Relaxed point defects in Cu3TaSe4 (P-43m)

Each is one defect in a periodic cell, named by the atoms that it adds and removes. Nearby atoms may have rearranged, and its site needn't be the most stable one. Unless it was free, the lattice is the bulk crystal's, which may come from another functional.

One Cu vacancy (Cu23Se32Ta8), relaxed in r2SCAN:
63
Lattice="11.3375 0 0 0 11.3375 0 11.3375 11.3375 11.3375" pbc="T T T"
Cu 2.842 2.797 0.007
Cu 8.496 2.872 0.007
Cu 2.829 8.498 0
Cu 8.508 8.508 0
Se 1.443 1.422 1.422
Se 7.105 1.429 1.429
Se 4.233 4.24 1.429
Se 9.894 4.247 1.422
Se 7.086 7.105 1.414
Se 12.771 7.088 1.435
Se 4.251 9.901 1.414
Se 9.904 9.919 1.435
Cu 5.669 2.834 2.834
Ta 8.544 2.834 2.834
Ta 14.131 2.834 2.834
Cu 8.496 5.662 2.797
Ta 2.844 8.503 2.834
Cu 5.669 8.503 2.834
Ta 8.494 8.503 2.834
Cu 11.338 8.503 2.834
Cu 2.842 11.344 2.797
Cu 14.179 5.662 2.872
Cu 8.496 11.344 2.872
Se 7.105 4.24 4.24
Se 12.781 4.247 4.247
Se 9.904 7.088 4.234
Se 12.771 9.919 4.234
Se 9.894 12.759 4.247
Se 15.57 12.767 4.24
Se 15.589 7.105 4.255
Se 7.086 9.901 4.255
Cu 8.508 8.498 5.669
Cu 14.167 8.508 5.669
Cu 8.496 14.135 5.662
Cu 14.179 14.209 5.662
Se 7.096 7.093 7.093
Se 12.761 7.093 7.093
Se 9.914 9.913 7.093
Se 15.58 9.913 7.093
Se 12.771 12.773 7.088
Se 18.424 12.751 7.105
Se 9.904 15.571 7.088
Se 15.589 15.593 7.105
Ta 8.506 8.503 8.503
Cu 11.338 8.503 8.503
Ta 14.169 8.503 8.503
Cu 17.006 8.503 8.503
Cu 8.508 11.338 8.508
Cu 14.167 11.338 8.498
Cu 11.338 14.172 8.503
Ta 14.181 14.172 8.503
Cu 17.006 14.172 8.503
Ta 19.831 14.172 8.503
Cu 8.508 17.006 8.498
Cu 14.167 17.006 8.508
Se 12.761 9.913 9.913
Se 18.433 9.913 9.913
Se 15.589 12.751 9.901
Se 21.242 12.773 9.919
Se 12.771 15.571 9.919
Se 18.424 15.593 9.901
Se 9.914 18.43 9.913
Se 15.58 18.431 9.913
